Relaxed structures from a DFT study of Al(N(CH3)2)2(dmap) adsorbed on Al/Ni-terminated NiAl(110)

They can include metastable forms and reference structures, such as a clean host or a free molecule. Learned potentials proposed many of the starting structures, and made any amorphous part.

A slab (Al57C9H24N3Ni56O), relaxed in rev-vdW-DF2 with the first 56 atoms held:
150
Lattice="14.112 0 0 -4.704 11.6418 0 0 0 25" pbc="T T F"
Ni 0 0 6
Ni 7.056 0 6
Al 4.704 0.832 6
Al 11.76 0.832 6
Ni 2.352 1.663 6
Ni 9.408 1.663 6
Al 0 2.495 6
Al 7.056 2.495 6
Ni 4.704 3.326 6
Ni 11.76 3.326 6
Al 2.352 4.158 6
Al 9.408 4.158 6
Ni 0 4.989 6
Ni 7.056 4.989 6
Al -2.352 5.821 6
Al 4.704 5.821 6
Ni 2.352 6.652 6
Ni 9.408 6.652 6
Al 0 7.484 6
Al 7.056 7.484 6
Ni -2.352 8.316 6
Ni 4.704 8.316 6
Al 2.352 9.147 6
Al 9.408 9.147 6
Ni 0 9.979 6
Ni 7.056 9.979 6
Al -2.352 10.81 6
Al 4.704 10.81 6
Ni 3.528 0 8.037
Ni 10.584 0 8.037
Al 1.176 0.832 8.037
Al 8.232 0.832 8.037
Ni 5.88 1.663 8.037
Ni 12.936 1.663 8.037
Al 3.528 2.495 8.037
Al 10.584 2.495 8.037
Ni 1.176 3.326 8.037
Ni 8.232 3.326 8.037
Al -1.176 4.158 8.037
Al 5.88 4.158 8.037
Ni 3.528 4.989 8.037
Ni 10.584 4.989 8.037
Al 1.176 5.821 8.037
Al 8.232 5.821 8.037
Ni -1.176 6.652 8.037
Ni 5.88 6.652 8.037
Al 3.528 7.484 8.037
Al 10.584 7.484 8.037
Ni 1.176 8.316 8.037
Ni 8.232 8.316 8.037
Al -1.176 9.147 8.037
Al 5.88 9.147 8.037
Ni -3.528 9.979 8.037
Ni 3.528 9.979 8.037
Al 1.176 10.81 8.037
Al 8.232 10.81 8.037
Ni 7.057 0.001 10.034
Ni 9.411 1.656 10.038
Ni 11.759 3.321 10.034
Ni 0.003 4.994 10.027
Ni 9.419 6.647 10.024
Ni 2.356 6.657 10.032
Ni -2.351 8.31 10.038
Ni 4.705 8.318 10.041
Al 9.393 9.134 10.04
Ni 7.043 9.971 10.028
Ni 0.021 -0.001 10.08
Al 4.703 0.845 10.075
Al 11.755 0.82 10.056
Ni 2.35 1.656 10.145
Al -0.006 2.486 10.053
Al 7.062 2.498 10.052
Ni 4.714 3.33 10.121
Al 2.362 4.158 10.079
Al 9.416 4.157 10.055
Ni 7.043 4.973 10.057
Al -2.343 5.818 10.075
Al 4.717 5.826 10.05
Al 0.003 7.487 10.072
Al 7.059 7.479 10.054
Al 2.349 9.149 10.074
Ni -0.013 9.998 10.053
Al -2.353 10.812 10.074
Al 4.698 10.808 10.072
Ni 1.133 3.303 11.948
Ni -3.555 9.905 11.936
Ni 5.931 1.704 11.971
Ni 12.92 1.652 11.963
Ni 8.245 3.314 11.959
Ni 3.597 5.029 11.971
Ni 10.59 4.972 11.988
Ni -1.155 6.652 12
Ni 5.887 6.654 11.972
Ni 1.179 8.308 11.997
Ni 8.23 8.305 11.982
Ni 3.521 9.978 12
Ni -1.155 11.618 12.028
Ni 5.871 11.639 11.991
Al 8.255 5.829 12.119
Al 8.195 10.788 12.133
Al 8.236 0.827 12.19
Al 10.59 2.486 12.183
Al -1.175 4.153 12.183
Al 1.202 5.798 12.184
Al 3.531 7.49 12.193
Al 10.589 7.451 12.184
Al -1.171 9.148 12.194
Al 5.877 9.143 12.189
Al 1.175 10.823 12.174
Al 3.531 2.532 12.303
Al 1.122 0.759 12.418
Al 5.958 4.195 12.502
O 3.396 2.389 14.197
Al 3.209 0.542 14.356
N 1.247 0.527 14.473
H 3.734 4.364 14.495
H -3.446 10.034 14.485
H 7.899 2.971 14.726
H 0.808 2.582 14.768
N 6.222 4.266 14.775
H 8.302 4.704 14.77
H 9.07 10.765 14.79
H 6.586 6.345 14.864
H 1.143 11.018 14.87
H -0.573 1.489 14.996
H 5.68 2.254 15.014
H 4.881 5.904 15.047
C -3.959 10.876 14.98
C 3.86 3.431 15.081
C 0.513 1.604 15.168
C 7.614 3.941 15.157
C 5.904 5.609 15.312
C 5.349 3.234 15.394
N -0.666 11.535 15.834
C 0.667 10.972 15.863
H 1.975 3.781 16.101
H -3.798 10.796 16.07
H 0.668 9.907 16.177
H 0.698 1.576 16.257
C 3.017 3.54 16.34
H 7.698 3.902 16.259
H 6.022 5.614 16.412
H 5.523 3.244 16.488
H 1.33 11.52 16.568
H 3.05 2.609 16.925
H 3.417 4.35 16.969
H 2.422 0.294 17.14
C -1.286 11.47 17.142
H -1.406 10.426 17.5
H 4.026 0.358 17.907

A slab (Al57C9H24N3Ni56O), relaxed in rev-vdW-DF2 with the first 56 atoms held:
150
Lattice="14.112 0 0 -4.704 11.6418 0 0 0 25" pbc="T T F"
Ni 0 0 6
Ni 7.056 0 6
Al 4.704 0.832 6
Al 11.76 0.832 6
Ni 2.352 1.663 6
Ni 9.408 1.663 6
Al 0 2.495 6
Al 7.056 2.495 6
Ni 4.704 3.326 6
Ni 11.76 3.326 6
Al 2.352 4.158 6
Al 9.408 4.158 6
Ni 0 4.989 6
Ni 7.056 4.989 6
Al -2.352 5.821 6
Al 4.704 5.821 6
Ni 2.352 6.652 6
Ni 9.408 6.652 6
Al 0 7.484 6
Al 7.056 7.484 6
Ni -2.352 8.316 6
Ni 4.704 8.316 6
Al 2.352 9.147 6
Al 9.408 9.147 6
Ni 0 9.979 6
Ni 7.056 9.979 6
Al -2.352 10.81 6
Al 4.704 10.81 6
Ni 3.528 0 8.037
Ni 10.584 0 8.037
Al 1.176 0.832 8.037
Al 8.232 0.832 8.037
Ni 5.88 1.663 8.037
Ni 12.936 1.663 8.037
Al 3.528 2.495 8.037
Al 10.584 2.495 8.037
Ni 1.176 3.326 8.037
Ni 8.232 3.326 8.037
Al -1.176 4.158 8.037
Al 5.88 4.158 8.037
Ni 3.528 4.989 8.037
Ni 10.584 4.989 8.037
Al 1.176 5.821 8.037
Al 8.232 5.821 8.037
Ni -1.176 6.652 8.037
Ni 5.88 6.652 8.037
Al 3.528 7.484 8.037
Al 10.584 7.484 8.037
Ni 1.176 8.316 8.037
Ni 8.232 8.316 8.037
Al -1.176 9.147 8.037
Al 5.88 9.147 8.037
Ni -3.528 9.979 8.037
Ni 3.528 9.979 8.037
Al 1.176 10.81 8.037
Al 8.232 10.81 8.037
Ni 0.004 -0.001 10.035
Ni 9.391 1.65 10.029
Ni 2.348 1.663 10.044
Al 7.032 2.483 10.049
Ni 4.689 3.323 10.037
Ni 2.358 6.645 10.04
Al 0.022 7.495 10.037
Ni 4.707 8.311 10.037
Ni 0.011 9.988 10.03
Ni 7.061 9.984 10.029
Ni 2.35 11.635 10.046
Al 4.7 0.832 10.073
Al 11.756 0.837 10.065
Al 0 2.499 10.065
Ni 11.777 3.353 10.065
Al 9.397 4.148 10.057
Al 2.343 4.154 10.077
Ni -0.009 4.983 10.055
Ni 7.076 4.996 10.089
Al -2.344 5.829 10.054
Al 4.704 5.813 10.062
Ni 9.419 6.644 10.131
Al 7.065 7.485 10.072
Ni -2.361 8.3 10.066
Al 2.361 9.145 10.071
Al 9.418 9.144 10.062
Al -2.347 10.811 10.067
Al 4.705 10.803 10.075
Ni -1.127 6.663 11.924
Ni 3.526 0.011 11.999
Ni 10.591 0.002 11.994
Ni 5.872 1.648 12.004
Ni 12.94 1.689 11.967
Ni 1.123 3.324 12.002
Ni 8.18 3.269 11.951
Ni 3.524 4.988 11.993
Ni 10.62 4.978 11.956
Ni 5.882 6.644 11.975
Ni 1.181 8.312 11.988
Ni 8.268 8.32 11.971
Ni -3.527 9.971 11.983
Ni 3.534 9.967 12.001
Al 10.556 2.504 12.115
Al -1.159 9.168 12.129
Al 1.168 0.829 12.192
Al 8.231 0.812 12.195
Al 3.505 2.5 12.194
Al 5.851 4.135 12.157
Al 1.185 5.815 12.168
Al 3.532 7.479 12.188
Al 5.902 9.142 12.178
Al 1.177 10.802 12.198
Al 8.236 10.816 12.183
Al 8.24 5.804 12.351
Al 10.648 7.483 12.469
Al -1.228 4.201 12.557
O 8.602 5.582 14.191
Al 10.573 5.27 14.352
H 5.941 6.342 14.504
H -1.155 7.282 14.463
H 11.588 2.326 14.601
N -1.607 4.266 14.595
N 10.835 7.235 14.59
H -0.763 2.311 14.732
H -0.142 5.804 14.889
H 8.819 7.847 14.914
C 12.441 2.857 15.048
H -1.894 8.804 14.981
H 10.023 9.145 15.012
H 7.238 4.294 15.055
C -1.965 7.704 15.071
H 8.912 2.843 15.183
H 0.42 4.165 15.237
C -0.448 4.845 15.319
C 7.684 5.289 15.258
C 9.829 8.087 15.261
C 6.554 6.294 15.418
H 6.927 7.306 15.633
H 12.382 2.779 16.149
C 9.402 3.033 16.149
H -1.806 7.441 16.135
H 10.285 2.397 16.225
H 5.898 5.975 16.245
N 9.787 4.471 16.255
H -0.664 4.991 16.394
H 9.886 7.987 16.363
C 8.543 5.246 16.506
H 8.83 6.268 16.787
H 8.704 2.775 16.965
H 11.602 4.096 17.292
C 10.685 4.679 17.413
H 7.992 4.795 17.353
H 10.946 5.745 17.482
H 10.185 4.372 18.349

A slab (Al57C9H24N3Ni56O), relaxed in rev-vdW-DF2 with the first 56 atoms held:
150
Lattice="14.112 0 0 -4.704 11.6418 0 0 0 25" pbc="T T F"
Ni 0 0 6
Ni 7.056 0 6
Al 4.704 0.832 6
Al 11.76 0.832 6
Ni 2.352 1.663 6
Ni 9.408 1.663 6
Al 0 2.495 6
Al 7.056 2.495 6
Ni 4.704 3.326 6
Ni 11.76 3.326 6
Al 2.352 4.158 6
Al 9.408 4.158 6
Ni 0 4.989 6
Ni 7.056 4.989 6
Al -2.352 5.821 6
Al 4.704 5.821 6
Ni 2.352 6.652 6
Ni 9.408 6.652 6
Al 0 7.484 6
Al 7.056 7.484 6
Ni -2.352 8.316 6
Ni 4.704 8.316 6
Al 2.352 9.147 6
Al 9.408 9.147 6
Ni 0 9.979 6
Ni 7.056 9.979 6
Al -2.352 10.81 6
Al 4.704 10.81 6
Ni 3.528 0 8.037
Ni 10.584 0 8.037
Al 1.176 0.832 8.037
Al 8.232 0.832 8.037
Ni 5.88 1.663 8.037
Ni 12.936 1.663 8.037
Al 3.528 2.495 8.037
Al 10.584 2.495 8.037
Ni 1.176 3.326 8.037
Ni 8.232 3.326 8.037
Al -1.176 4.158 8.037
Al 5.88 4.158 8.037
Ni 3.528 4.989 8.037
Ni 10.584 4.989 8.037
Al 1.176 5.821 8.037
Al 8.232 5.821 8.037
Ni -1.176 6.652 8.037
Ni 5.88 6.652 8.037
Al 3.528 7.484 8.037
Al 10.584 7.484 8.037
Ni 1.176 8.316 8.037
Ni 8.232 8.316 8.037
Al -1.176 9.147 8.037
Al 5.88 9.147 8.037
Ni -3.528 9.979 8.037
Ni 3.528 9.979 8.037
Al 1.176 10.81 8.037
Al 8.232 10.81 8.037
Ni 0.006 0.006 10.032
Ni 7.066 0.005 10.034
Ni 2.348 1.667 10.036
Ni 9.406 1.659 10.039
Ni 4.692 3.322 10.027
Ni 11.757 3.321 10.021
Ni -0.001 4.998 10.032
Al 4.685 5.812 10.043
Ni 2.345 6.659 10.037
Al 0.003 7.497 10.048
Ni 4.695 8.318 10.039
Ni 7.071 9.964 10.049
Al 4.708 0.833 10.056
Al 11.761 0.83 10.072
Al -0.003 2.5 10.073
Al 7.048 2.496 10.057
Al 2.343 4.159 10.07
Al 9.396 4.157 10.055
Ni 7.064 5.01 10.083
Al -2.354 5.83 10.077
Al 7.054 7.481 10.068
Ni -2.349 8.323 10.118
Al 9.425 9.147 10.067
Al 2.352 9.154 10.068
Ni -0.018 9.97 10.056
Al -2.344 10.814 10.052
Al 4.711 10.809 10.071
Ni 9.401 6.659 10.153
Ni 5.808 6.649 11.939
Ni 3.521 0.007 11.963
Ni 10.585 0.005 11.994
Ni 5.876 1.657 11.986
Ni 12.932 1.666 11.995
Ni 1.166 3.333 11.999
Ni 8.22 3.315 11.969
Ni 3.518 4.994 11.987
Ni 10.551 4.967 11.952
Ni -1.122 6.699 11.969
Ni 1.149 8.32 11.979
Ni 8.219 8.351 12.001
Ni -3.477 10.017 11.968
Ni 3.542 9.984 11.998
Al 5.851 4.133 12.141
Al 1.191 10.815 12.122
Al 1.173 0.843 12.187
Al 8.232 0.834 12.196
Al 3.521 2.5 12.181
Al 10.58 2.497 12.19
Al -1.194 4.173 12.156
Al 1.181 5.823 12.186
Al 3.498 7.496 12.181
Al 5.888 9.148 12.191
Al 8.247 10.81 12.165
Al 10.65 7.482 12.348
Al 8.159 5.802 12.429
Al -1.147 9.195 12.541
O 10.422 7.54 14.232
Al 8.584 7.917 14.311
N 8.004 6.039 14.477
H -1.242 6.361 14.532
H 5.967 6.67 14.507
H 9.842 5.018 14.739
H 0.008 11.258 14.697
N -1.039 9.409 14.838
H 7.918 10.75 14.815
H -1.762 11.408 14.78
H 6.208 4.939 14.861
H 1.067 9.247 14.878
C 6.631 5.95 15.014
H 0.231 7.695 14.995
H 8.404 4.045 15.096
C 8.843 5.055 15.189
C -0.897 10.852 15.165
C 0.198 8.739 15.316
C -1.878 6.386 15.431
C -2.838 7.565 15.401
H -3.047 9.677 15.384
H 11.679 5.439 15.46
C -2.241 8.959 15.604
N 8.191 8.893 15.791
C 7.916 10.314 15.827
H 6.623 6.163 16.097
H 8.929 5.296 16.265
H -1.24 6.437 16.326
H 10.591 7.463 16.264
H 6.922 10.533 16.271
H -0.826 10.98 16.262
H 0.258 8.8 16.419
H 8.67 10.871 16.426
H -1.994 9.06 16.68
H 8.345 7.245 17.112
C 8.128 8.323 17.122
H 7.127 8.455 17.586
H 8.86 8.801 17.811

A slab (Al57C9H24N3Ni56O), relaxed in rev-vdW-DF2 with the first 56 atoms held:
150
Lattice="14.112 0 0 -4.704 11.6418 0 0 0 25" pbc="T T F"
Ni 0 0 6
Ni 7.056 0 6
Al 4.704 0.832 6
Al 11.76 0.832 6
Ni 2.352 1.663 6
Ni 9.408 1.663 6
Al 0 2.495 6
Al 7.056 2.495 6
Ni 4.704 3.326 6
Ni 11.76 3.326 6
Al 2.352 4.158 6
Al 9.408 4.158 6
Ni 0 4.989 6
Ni 7.056 4.989 6
Al -2.352 5.821 6
Al 4.704 5.821 6
Ni 2.352 6.652 6
Ni 9.408 6.652 6
Al 0 7.484 6
Al 7.056 7.484 6
Ni -2.352 8.316 6
Ni 4.704 8.316 6
Al 2.352 9.147 6
Al 9.408 9.147 6
Ni 0 9.979 6
Ni 7.056 9.979 6
Al -2.352 10.81 6
Al 4.704 10.81 6
Ni 3.528 0 8.037
Ni 10.584 0 8.037
Al 1.176 0.832 8.037
Al 8.232 0.832 8.037
Ni 5.88 1.663 8.037
Ni 12.936 1.663 8.037
Al 3.528 2.495 8.037
Al 10.584 2.495 8.037
Ni 1.176 3.326 8.037
Ni 8.232 3.326 8.037
Al -1.176 4.158 8.037
Al 5.88 4.158 8.037
Ni 3.528 4.989 8.037
Ni 10.584 4.989 8.037
Al 1.176 5.821 8.037
Al 8.232 5.821 8.037
Ni -1.176 6.652 8.037
Ni 5.88 6.652 8.037
Al 3.528 7.484 8.037
Al 10.584 7.484 8.037
Ni 1.176 8.316 8.037
Ni 8.232 8.316 8.037
Al -1.176 9.147 8.037
Al 5.88 9.147 8.037
Ni -3.528 9.979 8.037
Ni 3.528 9.979 8.037
Al 1.176 10.81 8.037
Al 8.232 10.81 8.037
Ni 9.418 1.663 10.038
Al 7.077 2.508 10.036
Ni 11.766 3.324 10.047
Ni -0.002 4.988 10.035
Ni 7.065 5 10.032
Ni 2.353 6.651 10.033
Ni 9.408 6.65 10.041
Ni -2.361 8.309 10.041
Ni 4.705 8.323 10.036
Ni 7.05 9.982 10.047
Al -2.376 10.795 10.033
Ni 9.398 11.638 10.044
Al 4.704 0.834 10.079
Al 11.761 0.832 10.074
Ni 2.373 1.661 10.074
Al 0.003 2.492 10.068
Ni 4.691 3.315 10.067
Al 2.355 4.153 10.066
Al 9.417 4.16 10.071
Al 4.709 5.823 10.066
Al 11.76 5.818 10.072
Al 0.003 7.491 10.079
Al 7.057 7.489 10.071
Al 2.341 9.146 10.084
Al 9.395 9.141 10.066
Ni 0.003 9.999 10.079
Al 4.7 10.814 10.07
Ni 2.336 11.635 10.072
Ni 5.932 1.707 11.924
Ni 12.941 1.665 11.999
Ni 1.197 3.322 11.98
Ni 8.236 3.33 11.987
Ni 3.523 4.978 11.981
Ni 10.588 4.984 12.001
Ni -1.177 6.649 11.994
Ni 5.886 6.667 11.993
Ni 1.176 8.327 12.027
Ni 8.228 8.315 12.002
Ni -3.555 9.959 11.982
Ni 3.508 9.987 11.992
Ni -1.231 11.623 11.959
Ni 5.882 11.639 11.997
Al 5.893 4.186 12.142
Al 1.17 0.829 12.161
Al 8.254 0.84 12.171
Al 10.588 2.494 12.199
Al -1.163 4.156 12.192
Al 1.179 5.812 12.165
Al 8.236 5.821 12.2
Al 3.535 7.483 12.162
Al 10.579 7.471 12.192
Al -1.188 9.145 12.151
Al 5.869 9.153 12.199
Al 8.222 10.811 12.202
Al 1.155 10.84 12.432
Al 3.557 2.482 12.498
Al 3.79 0.189 14.303
O 0.861 11.182 14.284
N 3.735 2.164 14.523
H -3.139 9.846 14.522
H 5.839 2.454 14.648
H 2.632 10.266 14.761
H 1.626 2.144 14.864
H 2.398 3.739 15.048
H 4.87 3.914 14.988
H 2.632 6.664 14.992
C 4.917 2.817 15.123
H 0.271 6.322 15.095
C 2.528 2.657 15.229
N 1.215 8.189 15.31
H 3.326 8.278 15.266
C 1.747 10.634 15.314
H -0.828 7.688 15.383
C 2.519 7.594 15.57
C -2.951 10.131 15.572
H 7.338 0.925 15.712
C 0.147 7.26 15.658
N -1.899 11.12 15.662
C 1.068 9.459 16.02
H -3.91 10.512 15.984
H -2.707 9.201 16.133
H -0.004 9.693 16.105
H 4.967 2.612 16.208
C 6.887 0.09 16.265
H 2.611 2.487 16.315
H 0.14 7.017 16.744
H 2.653 7.355 16.65
H 6.042 0.473 16.858
H 2.935 11.338 16.966
C -1.703 11.539 17.035
H 3.79 0.663 17.117
H 1.473 9.371 17.055
H 2.076 0.325 17.475
H -1.403 10.693 17.692

A slab (Al57C9H24N3Ni56O), relaxed in rev-vdW-DF2 with the first 56 atoms held:
150
Lattice="14.112 0 0 -4.704 11.6418 0 0 0 25" pbc="T T F"
Ni 0 0 6
Ni 7.056 0 6
Al 4.704 0.832 6
Al 11.76 0.832 6
Ni 2.352 1.663 6
Ni 9.408 1.663 6
Al 0 2.495 6
Al 7.056 2.495 6
Ni 4.704 3.326 6
Ni 11.76 3.326 6
Al 2.352 4.158 6
Al 9.408 4.158 6
Ni 0 4.989 6
Ni 7.056 4.989 6
Al -2.352 5.821 6
Al 4.704 5.821 6
Ni 2.352 6.652 6
Ni 9.408 6.652 6
Al 0 7.484 6
Al 7.056 7.484 6
Ni -2.352 8.316 6
Ni 4.704 8.316 6
Al 2.352 9.147 6
Al 9.408 9.147 6
Ni 0 9.979 6
Ni 7.056 9.979 6
Al -2.352 10.81 6
Al 4.704 10.81 6
Ni 3.528 0 8.037
Ni 10.584 0 8.037
Al 1.176 0.832 8.037
Al 8.232 0.832 8.037
Ni 5.88 1.663 8.037
Ni 12.936 1.663 8.037
Al 3.528 2.495 8.037
Al 10.584 2.495 8.037
Ni 1.176 3.326 8.037
Ni 8.232 3.326 8.037
Al -1.176 4.158 8.037
Al 5.88 4.158 8.037
Ni 3.528 4.989 8.037
Ni 10.584 4.989 8.037
Al 1.176 5.821 8.037
Al 8.232 5.821 8.037
Ni -1.176 6.652 8.037
Ni 5.88 6.652 8.037
Al 3.528 7.484 8.037
Al 10.584 7.484 8.037
Ni 1.176 8.316 8.037
Ni 8.232 8.316 8.037
Al -1.176 9.147 8.037
Al 5.88 9.147 8.037
Ni -3.528 9.979 8.037
Ni 3.528 9.979 8.037
Al 1.176 10.81 8.037
Al 8.232 10.81 8.037
Ni 2.352 1.663 10.043
Ni 9.414 1.669 10.037
Ni 4.703 3.33 10.038
Ni 11.755 3.318 10.033
Ni -0.011 4.985 10.036
Ni 7.053 4.993 10.041
Al -0.022 7.475 10.037
Ni 7.06 9.972 10.037
Al 4.718 10.818 10.049
Ni -4.696 11.638 10.042
Al 4.708 0.833 10.069
Al 11.766 0.828 10.072
Al -0.001 2.491 10.074
Al 7.058 2.498 10.068
Al 2.349 4.162 10.066
Al 9.405 4.162 10.068
Al 4.701 5.825 10.07
Al 11.749 5.815 10.068
Ni 2.365 6.683 10.065
Ni 9.417 6.663 10.06
Al 7.052 7.482 10.072
Ni -2.376 8.296 10.067
Ni 4.691 8.307 10.062
Al 9.409 9.144 10.074
Al 2.361 9.155 10.058
Ni 0.028 9.985 10.059
Al -2.346 10.805 10.06
Ni 2.342 11.634 10.066
Ni 1.167 8.322 11.945
Ni 3.544 9.982 11.941
Ni 3.54 0.01 11.975
Ni 10.586 0 11.993
Ni 5.878 1.659 11.986
Ni 12.936 1.655 12.001
Ni 1.177 3.33 11.996
Ni 8.231 3.334 11.995
Ni 3.535 5.008 11.98
Ni 10.583 5.005 11.988
Ni -1.217 6.636 11.986
Ni 5.842 6.654 12
Ni 8.252 8.308 11.991
Ni -3.524 9.965 11.989
Al 8.242 0.842 12.145
Al 1.171 5.829 12.109
Al -1.166 9.159 12.108
Al 1.182 0.825 12.188
Al 3.532 2.503 12.192
Al 10.585 2.502 12.192
Al -1.185 4.141 12.175
Al 5.876 4.159 12.2
Al 8.216 5.827 12.158
Al 5.889 9.145 12.16
Al 8.235 10.804 12.181
Al 1.19 10.827 12.511
Al 3.502 7.49 12.56
Al 10.59 7.492 12.558
H -0.98 6.684 14.105
Al 1.39 8.565 14.277
N 3.132 7.675 14.596
N 1.302 10.517 14.556
H -0.821 10.577 14.745
H 3.379 10.972 14.675
H 10.789 5.364 14.821
H 2.137 5.791 14.767
N 10.615 7.483 14.807
H 8.635 8.246 14.797
H 4.488 9.306 14.803
H 9.911 9.481 14.925
H 9.14 5.988 15.005
H -1.986 8.903 14.973
H 4.714 0.42 15.238
H 7.003 0.653 15.168
H 3.859 5.764 15.2
C -0.932 7.053 15.173
C 2.442 11.2 15.202
C 10.188 6.152 15.292
C 2.935 6.364 15.262
H 5.131 7.731 15.317
O 0.182 7.89 15.347
C 4.227 8.367 15.309
C 9.608 8.478 15.255
C 0.073 10.96 15.256
C -2.191 7.912 15.404
H 0.157 5.327 15.863
H -1.598 5.111 15.965
C -0.788 5.841 16.088
H 2.657 6.504 16.32
H 0.066 10.607 16.301
H 2.538 10.895 16.26
H 10.274 6.097 16.392
H 9.521 8.456 16.357
H 3.946 8.585 16.355
H -2.337 8.053 16.495
H -0.76 6.167 17.14
